Relaxed surfaces of In3CoCu2 (Cmmm)

Miller indices refer to the conventional cell with roughly a = 5.3 Å, b = 9.3 Å, c = 4.5 Å. A slab's termination, or an adsorbate's site, needn't be the most stable one. Unless it was free, the lattice is the bulk crystal's, which may come from another functional.

A (001) slab (4 Co, 8 Cu and 12 In atoms, net moment 0.2 μB), relaxed in r2SCAN with the first 12 atoms held:
24
Lattice="5.1574 0 0 2.5787 4.7143 0 0 0 29.7935" pbc="T T F"
In 0 0 11.585
Co 2.579 0 11.585
Cu 1.289 2.357 11.585
Cu 3.868 2.357 11.585
In 2.579 1.468 13.793
In 5.157 3.246 13.793
In 0 0 16.001
Co 2.579 0 16.001
Cu 1.289 2.357 16.001
Cu 3.868 2.357 16.001
In 2.579 1.468 18.208
In 5.157 3.246 18.208
In 0 0 6.912
Co 2.579 0 7.224
Cu 1.289 2.357 7.186
Cu 3.868 2.357 7.186
In 2.579 1.471 9.38
In 5.157 3.244 9.38
Cu 1.289 2.357 20.384
Cu 3.868 2.357 20.384
Co 2.579 0 20.463
In 0 0 20.569
In 2.579 1.535 22.689
In 5.157 3.179 22.689

A (001) slab (8 Co, 16 Cu and 24 In atoms), relaxed in r2SCAN:
48
Lattice="5.1574 0 0 0 9.4286 0 0 0 32.0011" pbc="T T F"
In 2.579 1.552 7.102
In 0 3.163 7.102
In 2.579 4.759 8.992
In 0 9.384 8.992
Co 0 4.751 9.247
Co 2.579 9.392 9.247
Cu 1.289 2.357 9.437
Cu 3.868 2.357 9.437
Cu 1.289 7.071 9.379
Cu 3.868 7.071 9.379
In 2.579 1.486 11.61
In 0 3.229 11.61
In 0 6.147 11.55
In 2.579 7.996 11.55
In 0 0.002 13.752
Cu 1.289 2.357 13.829
Cu 3.868 2.357 13.829
Co 0 4.723 13.78
In 2.579 4.713 13.752
Cu 1.289 7.071 13.764
Cu 3.868 7.071 13.764
Co 2.579 9.42 13.78
In 2.579 1.458 16.013
In 0 3.256 16.013
In 0 6.173 15.987
In 2.579 7.97 15.987
Co 2.579 0.009 18.221
Cu 1.289 2.357 18.237
Cu 3.868 2.357 18.237
Co 0 4.706 18.221
In 2.579 4.716 18.249
Cu 1.289 7.071 18.172
Cu 3.868 7.071 18.172
In 0 9.427 18.249
In 0 6.2 20.391
In 2.579 7.943 20.391
In 2.579 1.433 20.45
In 0 3.282 20.45
Cu 1.289 2.357 22.622
Cu 3.868 2.357 22.622
Cu 1.289 7.071 22.564
Cu 3.868 7.071 22.564
Co 2.579 0.037 22.754
Co 0 4.677 22.754
In 0 0.045 23.01
In 2.579 4.669 23.01
In 0 6.266 24.899
In 2.579 7.877 24.899

A (041) slab (6 Co, 12 Cu and 18 In atoms), relaxed in r2SCAN:
36
Lattice="5.1574 0 0 2.5787 10.0102 0 0 0 25.2483" pbc="T T F"
In 2.579 5.798 7.112
In 5.157 8.344 7.275
In 5.157 0.975 7.378
Co 2.579 8.386 7.526
Cu 1.285 3.367 7.567
Cu 3.872 3.367 7.567
In 2.579 1.745 9.204
Co 2.579 4.466 9.462
In 5.157 4.587 9.51
Cu 3.863 9.442 9.471
Cu 6.452 9.442 9.471
In 2.579 7.09 9.816
In 5.157 7.913 11.341
Co 2.579 0.546 11.533
In 5.157 0.589 11.519
Cu 3.864 5.557 11.629
Cu 6.451 5.557 11.629
In 2.579 3.185 11.809
In 5.157 4.021 13.439
Cu 1.285 1.65 13.62
Cu 3.872 1.65 13.62
In 2.579 6.617 13.729
Co 5.157 6.661 13.715
In 5.157 9.304 13.907
In 5.157 0.115 15.432
In 2.579 2.619 15.738
Co 5.157 2.74 15.787
Cu 3.863 7.774 15.776
Cu 6.452 7.774 15.776
In 5.157 5.461 16.044
Cu 1.294 3.839 17.681
Cu 3.864 3.839 17.681
Co 2.579 8.829 17.722
In 2.579 6.23 17.87
In 5.157 8.871 17.973
In 5.157 1.407 18.135

A (010) slab (6 Co, 12 Cu and 18 In atoms), relaxed in r2SCAN:
36
Lattice="5.1574 0 0 0 8.8306 0 0 0 28.4829" pbc="T T F"
In 0 4.415 7.17
Co 2.579 4.415 7.473
In 2.579 2.073 8.393
In 2.579 6.758 8.393
Cu 1.324 0 9.582
Cu 3.833 0 9.582
Cu 1.297 4.415 9.606
Cu 3.86 4.415 9.606
In 0 2.185 10.332
In 0 6.646 10.332
Co 0 4.415 11.847
Co 0 0 11.873
In 2.579 0 11.919
In 2.579 4.415 11.911
In 0 2.22 13.323
In 0 6.611 13.323
Cu 1.285 0 14.239
Cu 3.873 0 14.239
Cu 1.294 4.415 14.243
Cu 3.863 4.415 14.243
In 2.579 2.196 15.159
In 2.579 6.635 15.159
In 0 0 16.571
Co 2.579 0 16.635
In 0 4.415 16.564
Co 2.579 4.415 16.609
In 2.579 2.23 18.15
In 2.579 6.6 18.15
Cu 1.282 0 18.877
Cu 3.876 0 18.877
Cu 1.255 4.415 18.9
Cu 3.903 4.415 18.9
In 0 2.343 20.089
In 0 6.488 20.089
Co 0 0 21.01
In 2.579 0 21.313

A (021) slab (8 Co, 16 Cu and 24 In atoms), relaxed in r2SCAN:
48
Lattice="5.1574 0 0 0 12.9181 0 0 0 27.2304" pbc="T T F"
Cu 1.314 11.665 7.458
Cu 3.843 11.665 7.458
In 2.579 9.351 7.903
In 0 2.869 8.046
In 2.579 0.762 8.522
In 0 6.858 8.636
Co 0 0.389 8.797
Co 2.579 6.987 8.882
In 2.579 4.38 9.182
In 0 10.704 9.462
Cu 1.306 2.194 10.397
Cu 3.851 2.194 10.397
Cu 1.302 8.587 10.399
Cu 3.855 8.587 10.399
In 0 0.026 11.387
In 2.579 6.408 11.422
In 0 3.923 11.927
Co 2.579 3.859 11.956
Co 0 10.317 12.008
In 2.579 10.353 11.983
In 2.579 1.291 12.626
In 0 7.73 12.617
Cu 1.283 5.564 13.624
Cu 3.874 5.564 13.624
Cu 1.283 12.063 13.606
Cu 3.874 12.063 13.606
In 2.579 3.418 14.604
In 0 9.897 14.613
Co 0 7.31 15.222
In 2.579 7.274 15.247
In 0 0.786 15.303
Co 2.579 0.849 15.275
In 0 4.683 15.844
In 2.579 11.218 15.808
Cu 1.306 2.514 16.833
Cu 3.851 2.514 16.833
Cu 1.302 9.041 16.832
Cu 3.855 9.041 16.832
In 0 6.924 17.768
In 2.579 0.329 18.048
Co 2.579 10.64 18.348
Co 0 4.32 18.433
In 0 10.77 18.595
In 2.579 3.946 18.708
In 0 1.839 19.184
In 2.579 8.276 19.327
Cu 1.314 5.962 19.772
Cu 3.843 5.962 19.772

A (110) slab (6 Co, 12 Cu and 18 In atoms), relaxed in r2SCAN:
36
Lattice="5.3735 0 0 0 8.8306 0 0 0 27.9142" pbc="T T F"
In 0.198 4.415 7.077
Cu 2.835 4.415 7.342
In 2.865 2.135 8.696
In 2.865 6.696 8.696
Co 4.196 4.415 9.339
Cu 1.508 4.415 9.425
Cu 1.52 0 9.507
Co 4.156 0 9.528
In 0.108 2.212 10.05
In 0.108 6.619 10.05
Cu 0.262 4.415 11.645
In 2.965 4.415 11.626
Cu 0.185 0 11.702
In 2.872 0 11.814
In 0.372 2.216 13.232
In 0.372 6.615 13.232
Co 1.708 4.415 13.877
Cu 4.328 4.415 13.911
Co 1.614 0 14.037
Cu 4.368 0 14.003
In 2.95 2.199 14.682
In 2.95 6.631 14.682
In 0.451 4.415 16.101
Cu 3.137 4.415 16.212
In 0.357 0 16.288
Cu 3.06 0 16.269
In 3.214 2.203 17.864
In 3.214 6.627 17.864
Cu 1.802 4.415 18.408
Co 4.539 4.415 18.386
Cu 1.814 0 18.49
Co 4.499 0 18.576
In 0.457 2.28 19.219
In 0.457 6.55 19.219
Cu 0.487 0 20.572
In 3.124 0 20.837
